Relaxed structures from a DFT study of one CO molecule in hydrogenated amorphous silicon carbonitride (SiCN:H) with 21% H (modelled as Si46N32C26H28)

They can include metastable forms, forms that only their symmetry keeps from distorting, and reference structures, such as a clean host or a free molecule. Many lattices were held, and may come from another functional. Learned potentials proposed many of the starting structures, and made any amorphous part.

A cell of the film with one added CO (27 C, 28 H, 32 N, 1 O and 46 Si atoms), relaxed in r2SCAN+rVV10:
134
Lattice="11.3335 0.0023 -0.0803 0.0021 11.3326 0.0532 -0.0801 0.0533 11.3846" pbc="T T T"
C 6.932 3.209 0.135
H 10.312 8.067 0.096
N 0.321 1.19 0.204
H 0.262 5.028 0.397
C 1.728 7.786 0.525
Si 2.741 4.586 0.595
H 6.838 4.151 0.687
Si 10.499 4.099 0.815
H 2.678 10.931 0.8
H 8.455 5.574 1.014
C 2.53 2.881 1.052
N 7.054 0.034 1.269
N 4.889 1.45 1.324
O 1.815 8.604 1.314
N 9.176 1.546 1.35
Si 6.517 1.792 1.42
C 10.168 10.439 1.437
Si 10.857 1.137 1.644
H 1.549 3.049 1.647
C 9.085 4.984 1.691
N 11.204 3.063 1.966
Si 8.634 11.325 1.966
H 10.555 9.72 2.177
Si 3.722 2.191 2.322
C 2.585 5.453 2.252
H 9.594 5.725 2.342
H 1.597 5.939 2.29
H 3.313 6.267 2.39
H 6.559 8.213 2.431
N 7.029 2.589 2.825
H 1.954 0.64 2.863
N 2.966 0.767 2.894
Si 8.073 4.07 3.03
H 6.077 5.34 2.982
H 8.235 8.3 3.002
C 7.185 8.318 3.328
H 2.334 8.559 3.353
C 11.199 0.935 3.594
Si 10.923 2.842 3.621
N 4.215 3.352 3.626
C 6.755 5.123 3.835
C 8.28 11.255 3.767
Si 2.748 4.364 3.893
N 4.934 9.971 3.937
Si 7.862 1.768 4.135
Si 6.757 9.993 4.108
Si 3.768 11.3 4.244
C 9.153 3.17 4.273
N 2.508 8.475 4.352
C 1.315 3.306 4.537
Si 10.115 11.001 4.489
Si 6.909 6.926 4.573
Si 5.697 3.672 4.682
H 4.662 0.981 4.792
H 2.421 6.456 4.801
Si 4.208 8.648 4.867
N 10.85 9.384 4.879
Si 1.198 1.377 4.999
N 2.938 5.609 5.084
N 5.222 7.213 5.122
N 6.726 2.245 5.418
C 2.26 11.161 5.392
Si 1.33 9.265 5.465
N 8.31 7.242 5.663
N 6.928 10.075 5.834
N 10.487 4.755 5.936
Si 9.838 8.21 5.87
N 9.681 0.173 6.013
Si 9.009 3.921 6.008
Si 4.293 6.012 6.06
H 10.897 7.229 6.055
Si 0.633 3.853 6.217
N 5.143 4.527 6.165
H 10.576 5.576 6.524
C 0.455 2.021 6.641
C 4.081 9.268 6.557
Si 8.372 10.561 6.642
H 3.333 3.071 6.713
N 7.759 4.885 6.874
N 1.525 8.504 6.977
Si 5.674 10.037 7.026
Si 3.075 10.803 7.007
Si 10.177 1.44 7.064
Si 7.362 1.889 7.064
N 8.94 2.59 7.077
Si 8.386 6.426 7.253
H 1.613 5.821 7.364
C 9.15 9.092 7.438
Si 6.209 4.35 7.51
H 9.809 6.413 7.633
N 7.691 0.292 7.711
C 3.181 2.715 7.736
C 1.217 4.863 7.701
N 3.862 6.641 7.711
Si 3.061 8.249 7.664
C 4.631 11.368 7.892
Si 1.644 1.685 8.01
H 10.094 9.363 7.981
C 6.239 2.681 8.159
H 0.28 5.086 8.237
Si 4.635 1.782 8.331
C 1.755 11.172 8.296
N 6.216 9.249 8.494
N 7.737 7.009 8.739
C 10.299 0.824 8.828
Si 7.831 8.708 8.831
Si 0.1 10.782 8.814
Si 2.266 3.941 8.893
N 5.61 4.891 9.104
Si 8.643 0.165 9.156
H 6.985 6.492 9.191
Si 4.362 6.055 9.293
N 3.325 9.067 9.329
Si 4.868 9.995 9.275
H 7.092 1.643 9.554
C 1.278 2.558 9.616
Si 5.891 3.287 9.904
Si 2.13 10.218 9.896
N 4.597 2.088 10.078
Si 10.95 2.089 10.123
H 2.161 6.015 10.145
C 2.908 5.197 10.217
H 4.835 7.16 10.155
N 0.338 9.815 10.183
C 8.474 9.856 10.195
C 7.748 1.168 10.27
N 9.858 3.295 10.748
N 5.414 10.714 10.722
C 2.754 0.079 11.129
Si 7.081 10.95 11.066
Si 4.443 0.756 11.177
Si 1.834 1.691 11.178
Si 10.158 9.579 11.186
Si 8.486 2.419 11.323

A cell of the film with one added CO (27 C, 28 H, 32 N, 1 O and 46 Si atoms), relaxed in r2SCAN+rVV10:
134
Lattice="11.3335 0.0023 -0.0803 0.0021 11.3326 0.0532 -0.0801 0.0533 11.3846" pbc="T T T"
C 6.929 3.199 0.143
H 10.312 8.049 0.117
N 0.321 1.181 0.212
O 6.864 7.256 0.328
H 0.252 5.021 0.402
Si 2.755 4.59 0.592
C 5.998 6.559 0.574
H 6.829 4.134 0.706
Si 10.503 4.085 0.824
H 2.671 10.918 0.817
C 2.536 2.884 1.048
H 8.485 5.562 1.022
N 7.052 0.022 1.279
N 4.888 1.439 1.334
N 9.173 1.537 1.359
Si 6.516 1.781 1.429
C 10.167 10.429 1.45
H 1.556 3.055 1.642
Si 10.856 1.132 1.653
C 9.096 4.967 1.705
N 11.209 3.048 1.97
Si 8.633 11.317 1.975
C 2.59 5.477 2.23
H 1.631 6.021 2.245
H 10.548 9.71 2.193
Si 3.72 2.193 2.324
H 9.608 5.703 2.358
H 3.363 6.249 2.364
H 6.508 8.264 2.485
N 7.022 2.584 2.834
H 1.947 0.652 2.878
N 2.961 0.773 2.901
Si 8.071 4.065 3.038
H 6.071 5.334 2.987
H 8.206 8.309 2.976
H 2.328 8.551 3.328
C 7.173 8.334 3.35
C 11.195 0.93 3.603
Si 10.918 2.837 3.627
N 4.207 3.363 3.619
C 6.753 5.123 3.839
C 8.276 11.256 3.777
Si 2.733 4.375 3.875
N 4.935 9.985 3.945
Si 7.857 1.766 4.145
Si 6.757 10.004 4.127
C 9.149 3.164 4.279
N 2.503 8.489 4.332
Si 3.763 11.31 4.254
C 1.309 3.307 4.538
Si 10.108 11.002 4.498
Si 6.905 6.929 4.577
Si 5.69 3.672 4.681
H 4.652 0.993 4.805
H 2.412 6.465 4.787
Si 4.204 8.654 4.86
N 10.843 9.385 4.882
Si 1.193 1.378 5.005
N 2.925 5.615 5.067
N 5.213 7.214 5.115
N 6.721 2.244 5.427
C 2.255 11.163 5.4
Si 1.323 9.271 5.457
N 8.307 7.239 5.666
N 6.924 10.08 5.849
N 10.478 4.753 5.936
Si 9.833 8.21 5.875
N 9.675 0.172 6.023
Si 9.002 3.916 6.013
Si 4.279 6.01 6.043
H 10.892 7.228 6.06
Si 0.625 3.851 6.217
N 5.132 4.527 6.163
H 10.569 5.574 6.522
C 0.451 2.019 6.647
C 4.076 9.267 6.555
H 3.326 3.065 6.721
Si 8.368 10.561 6.656
N 7.749 4.882 6.875
N 1.52 8.501 6.962
Si 5.667 10.033 7.035
Si 3.067 10.799 7.016
Si 10.174 1.437 7.075
Si 7.357 1.889 7.076
N 8.936 2.588 7.088
Si 8.38 6.421 7.252
H 1.605 5.816 7.369
C 9.147 9.09 7.445
Si 6.197 4.35 7.511
H 9.801 6.406 7.636
N 7.688 0.292 7.725
C 3.174 2.71 7.745
C 1.204 4.858 7.703
N 3.837 6.63 7.683
Si 3.052 8.246 7.653
C 4.624 11.362 7.902
Si 1.637 1.675 8.017
H 10.091 9.361 7.988
C 6.23 2.683 8.168
H 0.265 5.081 8.234
Si 4.628 1.776 8.341
C 1.749 11.161 8.309
N 6.21 9.242 8.502
N 7.728 7.004 8.735
C 10.296 0.817 8.839
Si 7.829 8.703 8.839
Si 0.098 10.774 8.837
Si 2.247 3.935 8.896
N 5.592 4.894 9.111
Si 8.641 0.159 9.168
H 6.966 6.492 9.172
Si 4.323 6.043 9.26
N 3.319 9.057 9.326
Si 4.861 9.987 9.283
H 7.082 1.633 9.567
C 1.272 2.549 9.623
Si 5.881 3.284 9.913
Si 2.124 10.197 9.915
N 4.591 2.078 10.088
Si 10.947 2.079 10.133
H 2.126 6.018 10.137
H 4.745 7.192 10.07
C 2.88 5.205 10.212
N 0.339 9.798 10.201
C 8.477 9.849 10.203
C 7.741 1.159 10.281
N 5.41 10.701 10.732
N 9.855 3.285 10.757
C 2.751 0.063 11.144
Si 7.079 10.937 11.075
Si 4.441 0.743 11.188
Si 1.833 1.682 11.185
Si 10.161 9.558 11.203
Si 8.482 2.41 11.332

A cell of the film with one added CO (27 C, 28 H, 32 N, 1 O and 46 Si atoms), relaxed in r2SCAN+rVV10:
134
Lattice="11.3335 0.0023 -0.0803 0.0021 11.3326 0.0532 -0.0801 0.0533 11.3846" pbc="T T T"
Si 8.522 2.358 -0.044
C 6.885 3.196 0.148
N 0.273 1.181 0.226
H 10.265 8.101 0.23
H 0.206 5.027 0.424
Si 2.741 4.555 0.616
H 6.792 4.141 0.696
Si 10.454 4.093 0.835
H 2.643 10.908 0.84
H 8.404 5.56 1.028
C 2.483 2.861 1.077
N 7.008 0.025 1.288
N 4.843 1.437 1.345
N 9.125 1.55 1.376
Si 6.47 1.784 1.437
C 10.127 10.464 1.477
Si 10.807 1.127 1.666
H 1.499 3.042 1.666
C 9.034 4.972 1.706
N 11.161 3.057 1.984
Si 8.583 11.331 1.993
C 2.577 5.46 2.246
H 1.623 6.012 2.244
H 10.506 9.737 2.213
Si 3.675 2.173 2.345
H 9.541 5.715 2.356
H 3.352 6.231 2.385
H 6.494 8.223 2.432
N 6.976 2.58 2.844
H 1.907 0.628 2.888
N 2.92 0.751 2.919
Si 8.025 4.06 3.045
H 6.026 5.317 2.984
H 8.173 8.291 3.001
C 7.123 8.314 3.329
H 2.273 8.523 3.35
C 11.152 0.925 3.616
Si 10.878 2.831 3.637
N 4.165 3.344 3.638
C 6.702 5.112 3.843
C 8.227 11.249 3.791
Si 2.698 4.362 3.898
N 4.884 9.962 3.962
Si 6.706 9.984 4.127
Si 7.812 1.76 4.154
C 9.107 3.158 4.285
Si 3.719 11.288 4.272
N 2.452 8.465 4.353
C 1.274 3.288 4.547
Si 10.065 10.991 4.508
Si 6.848 6.918 4.569
Si 5.647 3.66 4.692
H 4.609 0.971 4.822
H 2.367 6.447 4.817
Si 4.153 8.633 4.879
N 10.798 9.371 4.891
Si 1.153 1.359 5.015
N 2.881 5.598 5.099
N 5.165 7.198 5.131
N 6.679 2.231 5.436
C 2.211 11.142 5.416
Si 1.276 9.254 5.475
N 8.246 7.235 5.655
Si 9.783 8.191 5.875
N 6.881 10.056 5.852
N 9.636 0.154 6.035
Si 8.97 3.901 6.02
N 10.454 4.728 5.952
H 10.841 7.203 6.035
Si 4.239 5.996 6.075
Si 0.599 3.824 6.226
N 5.09 4.511 6.177
H 10.536 5.547 6.543
C 4.025 9.241 6.575
C 0.417 1.996 6.66
H 3.293 3.044 6.731
Si 8.326 10.541 6.662
N 7.708 4.861 6.865
N 1.472 8.484 6.987
Si 5.625 10.007 7.042
Si 3.027 10.779 7.032
Si 10.137 1.419 7.083
Si 7.322 1.87 7.079
N 8.899 2.571 7.091
Si 8.317 6.41 7.234
H 1.514 5.802 7.4
Si 6.165 4.326 7.514
C 9.107 9.07 7.451
H 9.737 6.392 7.571
N 7.651 0.273 7.732
C 1.176 4.815 7.72
N 3.81 6.616 7.73
Si 3.007 8.225 7.69
C 3.146 2.685 7.754
C 4.589 11.341 7.908
Si 1.605 1.661 8.032
H 10.05 9.357 7.986
C 6.197 2.659 8.173
H 0.221 4.956 8.245
Si 4.598 1.753 8.347
C 1.715 11.146 8.331
N 6.176 9.231 8.513
N 7.682 6.987 8.727
Si 7.792 8.684 8.847
C 10.257 0.813 8.852
Si 2.243 3.913 8.915
Si 0.063 10.776 8.862
N 5.581 4.872 9.11
Si 8.602 0.147 9.177
H 6.95 6.458 9.194
Si 4.335 6.035 9.306
Si 4.828 9.975 9.295
N 3.288 9.048 9.352
C 0.55 7.185 9.528
H 7.053 1.624 9.573
C 1.243 2.538 9.639
O 10.784 6.909 9.553
Si 5.849 3.268 9.914
Si 2.096 10.191 9.938
N 4.558 2.064 10.094
Si 10.909 2.082 10.144
C 2.909 5.154 10.246
H 2.182 5.996 10.184
H 4.806 7.141 10.164
N 0.296 9.816 10.24
C 8.436 9.835 10.22
C 7.71 1.152 10.291
N 5.372 10.697 10.742
N 9.815 3.287 10.765
Si 7.039 10.934 11.086
C 2.713 0.056 11.166
Si 4.402 0.737 11.2
Si 1.789 1.669 11.205
Si 10.114 9.587 11.243

A cell of the film with one added CO (27 C, 28 H, 32 N, 1 O and 46 Si atoms), relaxed in r2SCAN+rVV10:
134
Lattice="11.3335 0.0023 -0.0803 0.0021 11.3326 0.0532 -0.0801 0.0533 11.3846" pbc="T T T"
C 6.972 3.189 0.116
H 10.362 8.041 0.096
N 0.366 1.176 0.188
H 0.284 5.019 0.366
C 6.232 7.09 0.404
Si 2.79 4.585 0.57
H 6.881 4.122 0.677
Si 10.536 4.083 0.794
H 2.716 10.91 0.791
C 2.578 2.877 1.023
H 8.496 5.551 0.986
O 5.618 6.299 0.953
N 7.096 0.012 1.255
N 4.932 1.432 1.306
N 9.217 1.528 1.331
Si 6.56 1.772 1.403
C 10.213 10.422 1.425
Si 10.899 1.124 1.627
H 1.598 3.047 1.617
C 9.122 4.966 1.67
N 11.245 3.051 1.944
Si 8.678 11.308 1.949
C 2.596 5.465 2.209
H 1.605 5.948 2.226
H 10.597 9.705 2.168
Si 3.765 2.185 2.298
H 9.63 5.712 2.315
H 3.32 6.28 2.345
H 6.629 8.251 2.429
N 7.066 2.575 2.808
H 1.993 0.644 2.854
N 3.007 0.763 2.873
Si 8.113 4.058 3.013
H 6.117 5.319 2.984
H 8.299 8.307 3.006
C 7.248 8.322 3.33
H 2.373 8.542 3.3
C 11.24 0.924 3.576
Si 10.962 2.831 3.6
N 4.252 3.356 3.591
Si 2.775 4.365 3.85
C 6.802 5.108 3.828
C 8.323 11.248 3.751
N 4.985 9.971 3.913
Si 7.903 1.758 4.119
Si 6.807 9.993 4.099
Si 3.811 11.298 4.224
C 9.194 3.157 4.253
N 2.551 8.481 4.303
C 1.353 3.298 4.513
Si 10.155 10.993 4.473
Si 6.955 6.916 4.555
Si 5.737 3.661 4.659
H 4.702 0.98 4.774
H 2.457 6.456 4.76
Si 4.252 8.644 4.831
N 10.888 9.375 4.857
Si 1.238 1.37 4.979
N 2.97 5.606 5.039
N 5.26 7.204 5.084
N 6.767 2.232 5.402
Si 1.369 9.262 5.429
C 2.302 11.155 5.371
N 8.351 7.23 5.65
N 6.972 10.069 5.822
N 10.524 4.743 5.914
Si 9.879 8.2 5.855
N 9.724 0.16 5.998
Si 9.048 3.907 5.988
Si 4.326 6 6.012
H 10.938 7.219 6.04
N 5.175 4.515 6.138
Si 0.67 3.842 6.193
H 10.613 5.565 6.5
C 4.123 9.258 6.525
C 0.496 2.01 6.623
Si 8.416 10.549 6.631
H 3.371 3.059 6.697
N 7.796 4.871 6.855
N 1.567 8.493 6.934
Si 10.219 1.427 7.05
Si 7.403 1.877 7.05
Si 5.715 10.024 7.008
Si 3.113 10.79 6.988
N 8.981 2.577 7.061
Si 8.426 6.41 7.236
H 1.65 5.809 7.342
C 9.193 9.079 7.425
Si 6.243 4.338 7.484
H 9.847 6.394 7.619
N 3.882 6.62 7.649
Si 3.099 8.238 7.623
N 7.735 0.281 7.698
C 3.22 2.704 7.721
C 1.251 4.851 7.679
C 4.67 11.353 7.875
Si 1.684 1.669 7.993
H 10.136 9.352 7.968
C 6.276 2.67 8.141
H 0.313 5.074 8.211
Si 4.673 1.766 8.314
C 1.795 11.154 8.283
N 6.257 9.234 8.474
N 7.773 6.993 8.719
C 10.341 0.809 8.815
Si 7.872 8.692 8.819
Si 0.144 10.767 8.811
Si 2.297 3.93 8.872
Si 8.686 0.148 9.143
N 5.637 4.881 9.081
Si 4.377 6.038 9.221
H 7.012 6.483 9.162
N 3.365 9.047 9.299
Si 4.907 9.977 9.256
H 7.123 1.618 9.543
C 1.318 2.544 9.599
Si 5.926 3.273 9.886
Si 2.17 10.188 9.887
H 4.832 7.195 10.003
N 4.635 2.07 10.061
Si 10.991 2.074 10.107
H 2.182 6.023 10.114
C 2.934 5.208 10.192
N 0.385 9.79 10.175
C 8.522 9.838 10.181
C 7.784 1.146 10.255
N 9.895 3.276 10.728
N 5.454 10.693 10.705
C 2.795 0.056 11.118
Si 7.123 10.924 11.052
Si 4.485 0.735 11.161
Si 1.878 1.675 11.159
Si 10.208 9.55 11.178
Si 8.524 2.399 11.303
